Relaxed structures from a DFT study of the As vacancy at the coherent twin boundary on (111) in BAs (F-43m); a rotation twin

They can include metastable forms, forms that only their symmetry keeps from distorting, and reference structures, such as a clean host or a free molecule. Many lattices were held, and may come from another functional. Learned potentials proposed many of the starting structures, and made any amorphous part.

A periodic cell with the fault and a point defect at one site (143 As and 144 B atoms, charge +1), relaxed in r2SCAN:
287
Lattice="10.1538 -5.8623 0 0 11.7246 0 0 0 33.2042" pbc="T T T"
As 5.076 -2.93 2.051
As 8.461 -2.93 2.052
As 3.384 -0.002 2.075
As 6.771 -0.001 2.05
As 1.69 2.933 2.076
As 5.079 2.933 2.075
As 8.461 2.932 2.052
As 0 5.863 2.052
As 3.384 5.866 2.05
As 6.769 5.863 2.052
As 10.151 5.862 2.05
As 1.692 8.794 2.051
B 3.384 1.955 2.593
B 6.769 -3.907 2.743
B 10.152 -3.913 2.741
B 5.083 -0.975 2.741
B 8.463 -0.977 2.744
B 6.771 1.95 2.741
B 1.696 4.891 2.741
B 5.073 4.891 2.741
B 8.46 4.885 2.744
B 0 7.817 2.743
B 3.385 7.819 2.744
B 1.687 10.749 2.741
As 6.769 -3.906 4.811
As 1.711 -0.967 4.807
As 5.057 -0.967 4.807
As 8.458 -0.973 4.814
As 0.017 1.968 4.807
As 6.752 1.968 4.807
As 1.69 4.866 4.807
As 5.079 4.866 4.807
As 8.465 4.889 4.814
As 0 7.817 4.811
As 3.385 7.814 4.814
B 8.461 -4.885 5.512
B 6.77 -1.952 5.512
B 10.151 -1.951 5.515
B 8.462 0.977 5.512
B 6.772 3.911 5.515
B 10.152 3.91 5.512
B 1.694 6.841 5.513
B 5.075 6.842 5.512
B 3.384 9.769 5.515
B 1.57 0.908 5.56
B 5.199 0.908 5.56
B 3.385 4.051 5.56
As 8.465 -4.881 7.578
As 6.764 -1.951 7.578
As 10.15 -1.95 7.581
As 1.712 0.99 7.574
As 5.056 0.99 7.574
As 8.458 0.982 7.578
As 3.384 3.887 7.575
As 6.773 3.912 7.581
As 1.691 6.836 7.578
As 5.078 6.837 7.578
As 0.004 9.773 7.578
As 3.384 9.768 7.581
B 5.076 -2.931 8.274
B 8.46 -2.928 8.274
B 3.385 -0.005 8.273
B 6.772 0 8.272
B 10.152 0.002 8.274
B 1.686 2.936 8.273
B 5.083 2.936 8.273
B 8.463 2.935 8.274
B 3.385 5.867 8.272
B 6.771 5.865 8.274
B 10.151 5.863 8.272
B 1.693 8.793 8.274
As 5.076 -2.931 10.366
As 8.46 -2.929 10.366
As 0.002 0.002 10.366
As 3.384 0 10.367
As 6.767 0.002 10.366
As 10.152 0.002 10.367
As 1.691 2.933 10.366
As 5.078 2.933 10.366
As 8.462 2.934 10.366
As 3.384 5.862 10.367
As 6.77 5.864 10.366
As 1.693 8.793 10.366
B 8.462 -4.883 11.06
B 3.384 -1.954 11.061
B 6.768 -1.953 11.06
B 10.153 -1.952 11.061
B 1.693 0.979 11.06
B 5.076 0.979 11.061
B 8.461 0.979 11.06
B 3.384 3.909 11.061
B 6.77 3.91 11.061
B 1.691 6.84 11.06
B 5.077 6.84 11.06
B 0.001 9.771 11.06
As 8.462 -4.885 13.131
As 3.384 -1.954 13.131
As 6.768 -1.953 13.131
As 1.692 0.978 13.131
As 5.076 0.978 13.131
As 8.46 0.977 13.131
As 0 3.909 13.131
As 3.384 3.908 13.131
As 6.769 3.909 13.131
As 1.692 6.839 13.131
As 5.077 6.839 13.131
As 0.001 9.771 13.13
B 6.769 -3.908 13.818
B 1.692 -0.977 13.819
B 5.076 -0.977 13.82
B 8.461 -0.977 13.819
B 0 1.954 13.82
B 3.384 1.954 13.82
B 6.769 1.954 13.82
B 1.692 4.885 13.819
B 5.077 4.885 13.82
B 8.461 4.885 13.819
B 0 7.816 13.818
B 3.384 7.816 13.819
As 6.769 -3.909 15.892
As 1.692 -0.978 15.893
As 5.077 -0.978 15.893
As 8.461 -0.978 15.892
As 0 1.953 15.893
As 3.385 1.953 15.893
As 6.769 1.953 15.893
As 1.692 4.884 15.893
As 5.077 4.884 15.893
As 8.462 4.885 15.892
As 0 7.816 15.892
As 3.384 7.815 15.892
B 5.077 -2.932 16.582
B 8.461 -2.932 16.582
B 0 -0.001 16.582
B 3.384 -0.001 16.582
B 6.769 -0.001 16.582
B 1.692 2.93 16.582
B 5.077 2.93 16.582
B 8.461 2.93 16.582
B 0 5.861 16.582
B 3.384 5.861 16.582
B 6.769 5.861 16.581
B 1.692 8.793 16.582
As 8.461 -2.933 18.655
As 3.385 -0.002 18.655
As 6.769 -0.002 18.655
As 1.692 2.929 18.655
As 5.077 2.929 18.655
As 8.462 2.929 18.655
As 0 5.861 18.655
As 3.385 5.861 18.655
As 6.769 5.861 18.655
As 1.692 8.792 18.655
As 5.077 8.792 18.655
As 0 11.723 18.655
B 6.769 -1.956 19.345
B 1.692 0.975 19.345
B 5.077 0.975 19.345
B 8.461 0.975 19.345
B 0 3.906 19.345
B 3.384 3.906 19.345
B 6.769 3.906 19.345
B 1.692 6.837 19.345
B 5.077 6.837 19.345
B 8.461 6.837 19.345
B 0 9.769 19.345
B 3.384 9.769 19.345
As 6.769 -1.956 21.418
As 1.692 0.975 21.418
As 5.077 0.975 21.418
As 8.462 0.975 21.418
As 0 3.906 21.418
As 3.385 3.906 21.418
As 6.769 3.906 21.418
As 1.692 6.837 21.418
As 5.077 6.837 21.418
As 8.461 6.837 21.418
As 0 9.768 21.418
As 3.385 9.768 21.418
B 5.077 -0.979 22.108
B 8.461 -0.979 22.108
B 0 1.952 22.108
B 3.384 1.952 22.108
B 6.769 1.952 22.108
B 1.692 4.883 22.108
B 5.077 4.883 22.108
B 8.461 4.883 22.108
B 0 7.814 22.108
B 3.384 7.814 22.108
B 6.769 7.814 22.108
B 1.692 10.745 22.108
As 5.077 -0.979 24.18
As 8.462 -0.979 24.179
As 0 1.952 24.18
As 3.385 1.952 24.18
As 6.769 1.952 24.18
As 1.692 4.883 24.18
As 5.077 4.883 24.18
As 8.461 4.883 24.179
As 0 7.814 24.18
As 3.385 7.814 24.179
As 6.769 7.814 24.18
As 1.692 10.745 24.18
B 8.461 -2.934 24.871
B 3.384 -0.002 24.871
B 6.769 -0.002 24.871
B 1.692 2.929 24.871
B 5.077 2.929 24.871
B 8.461 2.929 24.871
B 0 5.86 24.871
B 3.384 5.86 24.871
B 6.769 5.86 24.871
B 1.692 8.791 24.871
B 5.077 8.791 24.871
B 0 11.722 24.871
As 8.461 -2.933 26.965
As 3.384 -0.002 26.966
As 6.769 -0.002 26.965
As 1.692 2.929 26.965
As 5.077 2.929 26.965
As 8.461 2.929 26.965
As 0 5.861 26.965
As 3.384 5.861 26.965
As 6.769 5.86 26.965
As 1.692 8.792 26.965
As 5.077 8.792 26.965
As 0 11.723 26.965
B 5.077 -0.979 27.661
B 8.462 -0.979 27.661
B 0 1.952 27.661
B 3.385 1.952 27.662
B 6.769 1.952 27.661
B 1.692 4.883 27.661
B 5.077 4.883 27.661
B 8.461 4.883 27.661
B 0 7.815 27.66
B 3.385 7.815 27.661
B 6.769 7.815 27.661
B 1.692 10.746 27.661
As 6.769 -3.909 29.729
As 5.077 -0.978 29.73
As 8.462 -0.978 29.73
As 0 1.953 29.73
As 3.384 1.953 29.732
As 6.769 1.953 29.73
As 1.692 4.885 29.73
As 5.076 4.884 29.73
As 8.461 4.884 29.73
As 0 7.815 29.729
As 3.384 7.816 29.73
As 1.692 10.747 29.73
B 3.385 -1.953 30.42
B 6.77 -1.955 30.42
B 1.692 0.976 30.421
B 5.077 0.976 30.421
B 8.462 0.976 30.42
B 0.002 3.906 30.42
B 3.384 3.907 30.421
B 6.767 3.906 30.421
B 1.692 6.839 30.42
B 5.077 6.839 30.42
B 8.461 6.838 30.42
B -0.001 9.769 30.42
As 8.461 -4.886 32.492
As 6.769 -1.955 32.492
As 10.152 -1.954 32.495
As 1.691 0.977 32.496
As 5.077 0.977 32.496
As 8.462 0.977 32.492
As 3.384 3.909 32.496
As 6.77 3.909 32.495
As 1.692 6.84 32.492
As 5.077 6.84 32.492
As -0.001 9.77 32.492
As 3.384 9.769 32.495
B 5.078 -2.931 33.184
B 8.462 -2.932 33.184
B 3.385 0.003 33.18
B 6.771 -0.001 33.183
B 1.695 2.93 33.181
B 5.074 2.93 33.18
B 8.461 2.93 33.185
B 0.001 5.863 33.184
B 3.385 5.864 33.183
B 6.768 5.863 33.184
B 10.152 5.861 33.183
B 1.691 8.794 33.184

A periodic cell with the fault and a point defect at one site (143 As and 144 B atoms, charge +1), relaxed in r2SCAN:
287
Lattice="10.1538 -5.8623 0 0 11.7246 0 0 0 33.2042" pbc="T T T"
As 5.076 -2.932 2.052
As 8.461 -2.932 2.052
As -0.001 -0.001 2.052
As 3.384 -0.001 2.052
As 6.769 0 2.052
As 1.692 2.931 2.052
As 5.077 2.931 2.052
As 8.461 2.931 2.052
As 0 5.862 2.052
As 3.384 5.862 2.052
As 6.769 5.862 2.052
As 1.692 8.793 2.052
B 6.769 -3.909 2.743
B 1.692 -0.977 2.742
B 5.077 -0.977 2.743
B 8.461 -0.977 2.743
B 0 1.954 2.742
B 3.384 1.954 2.742
B 6.769 1.954 2.743
B 1.692 4.885 2.742
B 5.076 4.885 2.743
B 8.461 4.885 2.743
B 0 7.816 2.743
B 3.384 7.816 2.743
As 6.769 -3.909 4.816
As 1.692 -0.977 4.815
As 5.076 -0.977 4.816
As 8.461 -0.977 4.816
As 0 1.954 4.815
As 3.384 1.954 4.815
As 6.769 1.954 4.815
As 1.692 4.885 4.815
As 5.077 4.885 4.815
As 8.461 4.885 4.816
As 0 7.816 4.816
As 3.384 7.816 4.816
B 8.462 -4.886 5.506
B 3.385 -1.954 5.506
B 6.769 -1.954 5.506
B 1.692 0.977 5.506
B 5.076 0.977 5.506
B 8.461 0.977 5.506
B 0 3.908 5.506
B 3.384 3.907 5.506
B 6.769 3.908 5.506
B 1.693 6.839 5.506
B 5.077 6.839 5.506
B 0 9.771 5.506
As 8.462 -4.885 7.578
As 3.384 -1.955 7.578
As 6.769 -1.955 7.578
As 1.692 0.977 7.578
As 5.076 0.977 7.578
As 8.461 0.977 7.578
As 0 3.908 7.578
As 3.384 3.907 7.578
As 6.769 3.908 7.578
As 1.692 6.838 7.578
As 5.077 6.839 7.578
As 0 9.77 7.578
B 5.077 -2.932 8.269
B 8.461 -2.931 8.269
B 0.001 0 8.269
B 3.385 0 8.27
B 6.768 0.001 8.269
B 1.693 2.931 8.27
B 5.077 2.931 8.27
B 8.462 2.931 8.269
B 0 5.862 8.269
B 3.385 5.86 8.269
B 6.77 5.862 8.269
B 1.692 8.793 8.269
As 5.077 -2.932 10.362
As 8.462 -2.931 10.362
As -0.001 -0.001 10.366
As 3.385 -0.001 10.367
As 6.77 -0.001 10.366
As 1.692 2.931 10.367
As 5.078 2.931 10.367
As 8.462 2.931 10.362
As 0 5.862 10.362
As 3.385 5.863 10.366
As 6.77 5.862 10.362
As 1.693 8.793 10.363
B 8.462 -4.885 11.06
B 6.769 -1.955 11.06
B 10.153 -1.954 11.059
B 1.695 0.978 11.058
B 5.074 0.978 11.058
B 8.462 0.978 11.06
B 3.385 3.905 11.058
B 6.771 3.909 11.059
B 1.692 6.839 11.06
B 5.078 6.839 11.06
B 0.001 9.77 11.06
B 3.385 9.768 11.059
As 8.462 -4.885 13.127
As 6.77 -1.954 13.127
As 10.152 -1.953 13.126
As 8.463 0.977 13.127
As 6.772 3.91 13.126
As 1.693 6.839 13.127
As 5.078 6.839 13.127
As 0.001 9.77 13.127
As 3.385 9.768 13.126
As 1.691 0.976 13.152
As 5.08 0.976 13.153
As 3.385 3.911 13.152
B 3.385 1.954 13.673
B 6.77 -3.908 13.819
B 10.152 -3.903 13.817
B 5.074 -0.982 13.817
B 8.461 -0.976 13.819
B 6.772 1.959 13.817
B 1.687 4.885 13.817
B 5.083 4.885 13.817
B 8.463 4.886 13.819
B 0.001 7.816 13.819
B 3.385 7.814 13.819
B 1.696 10.743 13.817
As 6.769 -3.908 15.886
As 1.69 -0.956 15.883
As 5.08 -0.957 15.883
As 8.465 -0.979 15.889
As 0.017 1.941 15.883
As 6.753 1.941 15.883
As 1.712 4.877 15.883
As 5.059 4.877 15.883
As 8.459 4.883 15.889
As 0.001 7.815 15.887
As 3.385 7.82 15.889
B 8.462 -2.929 16.588
B 3.385 -0.142 16.635
B 6.773 -0.002 16.59
B 8.463 2.933 16.588
B 1.57 3.002 16.635
B 5.201 3.002 16.635
B -0.001 5.861 16.588
B 3.385 5.865 16.59
B 6.772 5.861 16.588
B 10.152 5.861 16.59
B 1.695 8.792 16.588
B 5.076 8.793 16.588
As 5.079 -2.927 18.656
As 8.465 -2.934 18.655
As 3.385 0.023 18.651
As 6.773 -0.002 18.658
As 1.713 2.92 18.651
As 5.058 2.92 18.652
As 8.459 2.928 18.655
As 0.005 5.861 18.656
As 3.385 5.866 18.658
As 6.766 5.861 18.655
As 10.151 5.86 18.658
As 1.692 8.797 18.655
B 6.772 -1.955 19.349
B 10.151 -1.953 19.348
B 1.687 0.974 19.349
B 5.083 0.973 19.349
B 8.463 0.975 19.349
B 3.385 3.915 19.349
B 6.773 3.91 19.347
B 10.153 3.908 19.349
B 1.694 6.841 19.349
B 5.077 6.841 19.349
B 8.461 6.838 19.349
B 3.385 9.767 19.348
As 3.385 -1.95 21.422
As 6.771 -1.955 21.421
As 1.693 0.977 21.422
As 5.078 0.977 21.422
As 8.464 0.976 21.421
As 0.004 3.906 21.422
As 3.385 3.908 21.422
As 6.767 3.906 21.422
As 1.693 6.841 21.421
As 5.078 6.841 21.421
As 8.461 6.838 21.421
As -0.001 9.77 21.421
B 6.77 -3.909 22.111
B 1.692 -0.977 22.11
B 5.079 -0.977 22.111
B 8.462 -0.978 22.11
B 0 1.953 22.11
B 3.385 1.954 22.11
B 6.77 1.953 22.11
B 1.694 4.886 22.11
B 5.077 4.886 22.111
B 8.462 4.885 22.11
B 0.001 7.816 22.111
B 3.385 7.816 22.11
As 6.77 -3.908 24.183
As 1.693 -0.977 24.183
As 5.078 -0.977 24.183
As 8.463 -0.978 24.182
As 0.001 1.954 24.182
As 3.385 1.954 24.182
As 6.77 1.954 24.182
As 1.693 4.885 24.183
As 5.077 4.885 24.183
As 8.461 4.885 24.182
As 0.001 7.816 24.183
As 3.385 7.818 24.182
B 5.078 -2.931 24.873
B 8.462 -2.932 24.873
B 0 0 24.872
B 3.385 0 24.872
B 6.77 0 24.872
B 1.693 2.931 24.872
B 5.077 2.931 24.872
B 8.462 2.931 24.873
B 0.001 5.862 24.873
B 3.385 5.863 24.872
B 6.769 5.862 24.873
B 1.692 8.794 24.873
As 5.077 -2.931 26.967
As 8.462 -2.931 26.967
As 0 0 26.967
As 3.385 0 26.967
As 6.77 0 26.967
As 1.693 2.931 26.967
As 5.077 2.931 26.967
As 8.462 2.931 26.967
As 0 5.862 26.967
As 3.385 5.862 26.967
As 6.769 5.862 26.967
As 1.692 8.793 26.967
B 6.77 -3.908 27.661
B 1.693 -0.977 27.661
B 5.077 -0.977 27.661
B 8.462 -0.977 27.661
B 0 1.954 27.661
B 3.385 1.954 27.661
B 6.769 1.954 27.661
B 1.693 4.885 27.661
B 5.077 4.885 27.661
B 8.462 4.885 27.661
B 0 7.816 27.661
B 3.385 7.817 27.661
As 6.769 -3.908 29.731
As 1.692 -0.977 29.731
As 5.077 -0.977 29.731
As 8.461 -0.977 29.731
As 0 1.954 29.731
As 3.384 1.954 29.731
As 6.769 1.954 29.731
As 1.692 4.885 29.731
As 5.077 4.885 29.731
As 8.461 4.885 29.731
As 0 7.816 29.731
As 3.384 7.816 29.731
B 8.461 -4.885 30.42
B 3.385 -1.954 30.42
B 6.769 -1.954 30.42
B 1.692 0.977 30.42
B 5.077 0.977 30.42
B 8.461 0.977 30.42
B 0 3.908 30.42
B 3.385 3.908 30.42
B 6.769 3.908 30.42
B 1.692 6.839 30.42
B 5.077 6.839 30.42
B 0 9.77 30.42
As 8.461 -4.886 32.493
As 3.384 -1.955 32.493
As 6.769 -1.954 32.493
As 1.692 0.977 32.493
As 5.076 0.977 32.493
As 8.461 0.977 32.493
As -0.001 3.908 32.493
As 3.384 3.908 32.493
As 6.769 3.908 32.493
As 1.692 6.839 32.493
As 5.076 6.839 32.493
As 0 9.77 32.493
B 5.077 -2.931 33.183
B 8.461 -2.931 33.183
B 0 0 33.183
B 3.384 0 33.183
B 6.769 0 33.183
B 1.692 2.931 33.183
B 5.077 2.931 33.183
B 8.461 2.931 33.183
B 0 5.862 33.183
B 3.384 5.862 33.183
B 6.769 5.862 33.183
B 1.692 8.793 33.183

A periodic cell with the fault and a point defect at one site (143 As and 144 B atoms, charge +1), relaxed in r2SCAN:
287
Lattice="10.1538 -5.8623 0 0 11.7246 0 0 0 33.2042" pbc="T T T"
As 8.459 -2.952 2.044
As 3.368 0.013 2.044
As 6.77 -0.001 2.048
As 1.695 2.91 2.044
As 8.481 2.939 2.043
As 3.385 5.863 2.048
As 6.787 5.875 2.043
As 1.673 8.801 2.043
As 5.074 -2.929 2.051
As 5.081 2.933 2.05
As 0.001 5.858 2.051
B 5.078 -0.979 2.749
B 8.463 -0.977 2.75
B 6.768 1.955 2.749
B 1.691 4.887 2.749
B 5.077 4.884 2.749
B 3.386 7.818 2.75
B 6.767 -3.907 2.752
B 1.815 -1.048 2.796
B 3.388 1.956 2.752
B 0.001 2.095 2.796
B 8.34 4.814 2.796
B 0.001 7.813 2.752
As 6.766 -3.906 4.819
As 1.673 -0.966 4.812
As 5.075 -0.974 4.817
As 8.461 -0.981 4.817
As 0.001 1.931 4.812
As 3.389 1.956 4.819
As 6.774 1.956 4.817
As 1.694 4.881 4.817
As 5.081 4.889 4.817
As 8.482 4.897 4.812
As 0.001 7.812 4.819
As 3.381 7.818 4.817
B 8.457 -4.882 5.51
B 3.389 -1.956 5.509
B 6.768 -1.954 5.511
B 1.699 0.98 5.51
B 5.079 0.979 5.511
B 8.463 0.975 5.511
B 0.001 3.912 5.509
B 3.387 3.908 5.511
B 6.767 3.907 5.509
B 1.693 6.837 5.511
B 5.076 6.841 5.511
B 0.001 9.763 5.51
As 8.462 -4.886 7.581
As 3.383 -1.953 7.581
As 6.769 -1.954 7.581
As 1.693 0.977 7.581
As 5.079 0.977 7.581
As 8.462 0.975 7.581
As 0.001 3.905 7.581
As 3.387 3.908 7.581
As 6.773 3.909 7.581
As 1.693 6.837 7.581
As 5.077 6.839 7.581
As 0.001 9.77 7.581
B 5.078 -2.932 8.271
B 8.462 -2.932 8.271
B 0.001 0 8.271
B 3.386 0 8.271
B 6.77 -0.001 8.272
B 1.694 2.93 8.271
B 5.078 2.931 8.271
B 8.463 2.93 8.271
B 0.001 5.862 8.271
B 3.386 5.862 8.272
B 6.77 5.862 8.271
B 1.693 8.793 8.271
As 5.077 -2.931 10.365
As 8.463 -2.932 10.366
As 0.001 0 10.365
As 3.385 0 10.365
As 6.77 0 10.366
As 1.693 2.93 10.366
As 5.079 2.931 10.366
As 8.463 2.931 10.366
As 0.001 5.861 10.366
As 3.385 5.862 10.366
As 6.77 5.862 10.366
As 1.693 8.793 10.366
B 8.462 -4.886 11.06
B 3.385 -1.955 11.06
B 6.77 -1.955 11.059
B 1.693 0.976 11.06
B 5.078 0.976 11.059
B 8.462 0.976 11.059
B 0.001 3.907 11.06
B 3.385 3.908 11.059
B 6.77 3.908 11.06
B 1.693 6.839 11.059
B 5.078 6.839 11.059
B 0.001 9.77 11.06
As 8.462 -4.885 13.13
As 3.385 -1.954 13.13
As 6.77 -1.954 13.129
As 1.693 0.977 13.13
As 5.077 0.977 13.13
As 8.462 0.977 13.13
As 0.001 3.908 13.13
As 3.385 3.908 13.13
As 6.77 3.908 13.13
As 1.693 6.84 13.13
As 5.077 6.84 13.129
As 0.001 9.771 13.13
B 6.77 -3.908 13.818
B 1.693 -0.977 13.819
B 5.077 -0.977 13.819
B 8.462 -0.977 13.818
B 0 1.954 13.819
B 3.385 1.954 13.819
B 6.77 1.954 13.819
B 1.693 4.885 13.819
B 5.077 4.885 13.819
B 8.462 4.885 13.819
B 0 7.816 13.819
B 3.385 7.816 13.819
As 6.769 -3.908 15.891
As 1.693 -0.977 15.892
As 5.077 -0.976 15.892
As 8.462 -0.977 15.892
As 0 1.955 15.892
As 3.385 1.955 15.892
As 6.77 1.954 15.892
As 1.693 4.886 15.892
As 5.077 4.886 15.892
As 8.462 4.886 15.892
As 0 7.817 15.892
As 3.385 7.817 15.892
B 5.077 -2.931 16.581
B 8.462 -2.931 16.581
B 0 0 16.582
B 3.385 0 16.582
B 6.769 0 16.582
B 1.692 2.931 16.581
B 5.077 2.932 16.581
B 8.462 2.931 16.582
B 0 5.863 16.581
B 3.385 5.863 16.582
B 6.769 5.863 16.581
B 1.692 8.794 16.582
As 5.077 -2.93 18.655
As 8.462 -2.93 18.654
As 0 0.001 18.655
As 3.385 0.001 18.655
As 6.769 0.001 18.655
As 1.692 2.932 18.655
As 5.077 2.932 18.655
As 8.462 2.932 18.655
As 0 5.863 18.655
As 3.384 5.863 18.655
As 6.769 5.863 18.655
As 1.692 8.794 18.655
B 8.461 -4.885 19.345
B 3.384 -1.953 19.345
B 6.769 -1.954 19.345
B 1.692 0.978 19.345
B 5.077 0.978 19.345
B 8.461 0.978 19.345
B 0 3.909 19.345
B 3.384 3.909 19.345
B 6.769 3.909 19.345
B 1.692 6.84 19.345
B 5.077 6.84 19.345
B 0 9.771 19.345
As 8.462 -4.884 21.418
As 3.385 -1.953 21.418
As 6.769 -1.953 21.418
As 1.692 0.978 21.418
As 5.077 0.978 21.418
As 8.462 0.978 21.418
As 0 3.909 21.418
As 3.385 3.909 21.418
As 6.769 3.909 21.418
As 1.692 6.84 21.418
As 5.077 6.84 21.418
As 0 9.771 21.418
B 6.769 -3.908 22.108
B 1.692 -0.976 22.108
B 5.077 -0.976 22.108
B 8.461 -0.976 22.108
B 0 1.955 22.108
B 3.384 1.955 22.108
B 6.769 1.955 22.108
B 1.692 4.886 22.108
B 5.077 4.886 22.108
B 8.461 4.886 22.108
B 0 7.817 22.108
B 3.384 7.817 22.108
As 6.769 -3.908 24.18
As 1.693 -0.976 24.18
As 5.077 -0.976 24.18
As 8.462 -0.976 24.18
As 0 1.955 24.18
As 3.385 1.955 24.18
As 6.769 1.955 24.18
As 1.693 4.886 24.18
As 5.077 4.886 24.18
As 8.462 4.886 24.18
As 0 7.817 24.18
As 3.385 7.817 24.18
B 5.077 -2.931 24.871
B 8.462 -2.931 24.872
B 0 0.001 24.872
B 3.384 0.001 24.872
B 6.769 0.001 24.871
B 1.692 2.932 24.872
B 5.077 2.932 24.871
B 8.462 2.932 24.871
B 0 5.863 24.871
B 3.385 5.863 24.871
B 6.769 5.863 24.872
B 1.692 8.795 24.872
As 5.078 -2.931 26.966
As 8.462 -2.93 26.966
As 0 0.001 26.967
As 3.385 0 26.966
As 6.769 0.001 26.965
As 1.692 2.932 26.966
As 5.076 2.931 26.966
As 8.461 2.932 26.966
As 0 5.863 26.966
As 3.385 5.863 26.965
As 6.769 5.863 26.966
As 1.693 8.794 26.966
B 6.771 -3.909 27.662
B 1.692 -0.976 27.662
B 5.078 -0.976 27.661
B 8.462 -0.976 27.661
B 0 1.955 27.662
B 3.383 1.954 27.662
B 6.769 1.955 27.661
B 1.693 4.887 27.661
B 5.077 4.886 27.661
B 8.462 4.886 27.662
B 0 7.819 27.661
B 3.385 7.817 27.661
As 6.768 -3.907 29.733
As 1.693 -0.977 29.734
As 5.077 -0.977 29.729
As 8.461 -0.976 29.729
As 0 1.956 29.734
As 3.386 1.956 29.733
As 6.769 1.954 29.729
As 1.692 4.886 29.729
As 5.077 4.886 29.729
As 8.461 4.886 29.734
As 0 7.816 29.733
As 3.385 7.817 29.729
B 8.464 -4.886 30.418
B 3.386 -1.954 30.42
B 6.77 -1.953 30.422
B 1.69 0.977 30.418
B 5.077 0.977 30.422
B 8.461 0.978 30.422
B 0 3.911 30.421
B 3.384 3.91 30.422
B 6.768 3.908 30.421
B 1.693 6.841 30.421
B 5.077 6.839 30.422
B 0 9.774 30.418
As 8.459 -4.883 32.517
As 3.387 -1.955 32.491
As 6.769 -1.953 32.492
As 1.694 0.979 32.517
As 5.077 0.978 32.493
As 8.462 0.977 32.493
As 0 3.912 32.492
As 3.384 3.909 32.493
As 6.767 3.907 32.491
As 1.692 6.84 32.492
As 5.077 6.84 32.493
As 0 9.769 32.516
B 0 0.001 33.035
B 5.079 -2.931 33.185
B 8.465 -2.926 33.182
B 3.387 -0.005 33.182
B 6.769 0.001 33.184
B 1.689 2.936 33.182
B 5.075 2.931 33.185
B 8.456 2.932 33.182
B 0.001 5.865 33.185
B 3.385 5.863 33.184
B 6.767 5.858 33.182
B 1.698 8.795 33.181
